Relaxed crystal structures

Y2HgH2 (I4/mmm), relaxed in r2SCAN:
{"group": "I4/mmm", "cell": {"a": 3.728, "c": 12.227}, "sites": [["Y", "4e", 0, 0, 0.3502], ["Hg", "2a", 0, 0, 0], ["H", "4d", 0, 0.5, 0.25]]}

YCu3Al2 (Cmmm), relaxed in r2SCAN:
{"group": "Cmmm", "cell": {"a": 5.233, "b": 8.748, "c": 4.106}, "sites": [["Y", "2a", 0, 0, 0], ["Cu", "4i", 0, 0.3371, 0], ["Cu", "2c", 0.5, 0, 0.5], ["Al", "4f", 0.25, 0.25, 0.5]]}

Y3InH4 (P4/mmm), relaxed in r2SCAN:
{"group": "P4/mmm", "cell": {"a": 3.694, "c": 8.996}, "sites": [["In", "1a", 0, 0, 0], ["Y", "2h", 0.5, 0.5, 0.2166], ["Y", "1b", 0, 0, 0.5], ["H", "4i", 0, 0.5, 0.3566]]}

YCuZn (Imm2), relaxed in r2SCAN:
{"group": "Imm2", "cell": {"a": 4.359, "b": 7.037, "c": 7.29}, "sites": [["Y", "2a", 0, 0, 0.54], ["Y", "2b", 0, 0.5, 0.4568], ["Cu", "4d", 0, 0.1992, 0.1649], ["Zn", "4d", 0, 0.3024, 0.8327]]}

YGaH2 (Cmcm), relaxed in r2SCAN:
{"group": "Cmcm", "cell": {"a": 4.023, "b": 11.835, "c": 4.036}, "sites": [["Y", "4c", 0, 0.1529, 0.25], ["Ga", "4c", 0, 0.4388, 0.25], ["H", "4c", 0, 0.7497, 0.25], ["H", "4c", 0, 0.9437, 0.25]]}

YCu2Be2Al (Cmmm), relaxed in PBEsol:
{"group": "Cmmm", "cell": {"a": 4.935, "b": 8.768, "c": 3.787}, "sites": [["Y", "2a", 0, 0, 0], ["Be", "4i", 0, 0.3171, 0], ["Al", "2c", 0.5, 0, 0.5], ["Cu", "4f", 0.25, 0.25, 0.5]]}

YCu2In (P63/mmc), relaxed in r2SCAN:
{"group": "P6_3/mmc", "cell": {"a": 4.513, "c": 8.415}, "sites": [["Y", "2c", "1/3", "2/3", 0.25], ["In", "2a", 0, 0, 0], ["Cu", "4f", "1/3", "2/3", 0.5932]]}

YZnH (P4/nmm), relaxed in PBEsol:
{"group": "P4/nmm", "origin": 2, "cell": {"a": 3.574, "c": 7.819}, "sites": [["Y", "2c", 0.25, 0.25, 0.3376], ["Zn", "2a", 0.75, 0.25, 0], ["H", "2b", 0.75, 0.25, 0.5]]}

LiYCu2Al2 (Cmmm), relaxed in r2SCAN:
{"group": "Cmmm", "cell": {"a": 5.207, "b": 9.106, "c": 4.13}, "sites": [["Y", "2a", 0, 0, 0], ["Cu", "4i", 0, 0.3307, 0], ["Li", "2c", 0.5, 0, 0.5], ["Al", "4f", 0.25, 0.25, 0.5]]}

YCu3Ga2 (Cmmm), relaxed in r2SCAN:
{"group": "Cmmm", "cell": {"a": 5.18, "b": 8.742, "c": 4.095}, "sites": [["Y", "2a", 0, 0, 0], ["Cu", "4i", 0, 0.3376, 0], ["Cu", "2c", 0.5, 0, 0.5], ["Ga", "4f", 0.25, 0.25, 0.5]]}

Y2CdH2 (I4/mmm), relaxed in PBEsol:
{"group": "I4/mmm", "cell": {"a": 3.721, "c": 12.091}, "sites": [["Y", "4e", 0, 0, 0.3483], ["Cd", "2a", 0, 0, 0], ["H", "4d", 0, 0.5, 0.25]]}

LiYZn4 (Cmmm), relaxed in PBEsol:
{"group": "Cmmm", "cell": {"a": 5.2, "b": 8.997, "c": 4.178}, "sites": [["Y", "2a", 0, 0, 0], ["Zn", "4i", 0, 0.3379, 0], ["Li", "2c", 0.5, 0, 0.5], ["Zn", "4f", 0.25, 0.25, 0.5]]}

LiYCu2Ga2 (Cmmm), relaxed in r2SCAN:
{"group": "Cmmm", "cell": {"a": 5.158, "b": 8.944, "c": 4.123}, "sites": [["Y", "2a", 0, 0, 0], ["Cu", "4i", 0, 0.3357, 0], ["Li", "2c", 0.5, 0, 0.5], ["Ga", "4f", 0.25, 0.25, 0.5]]}
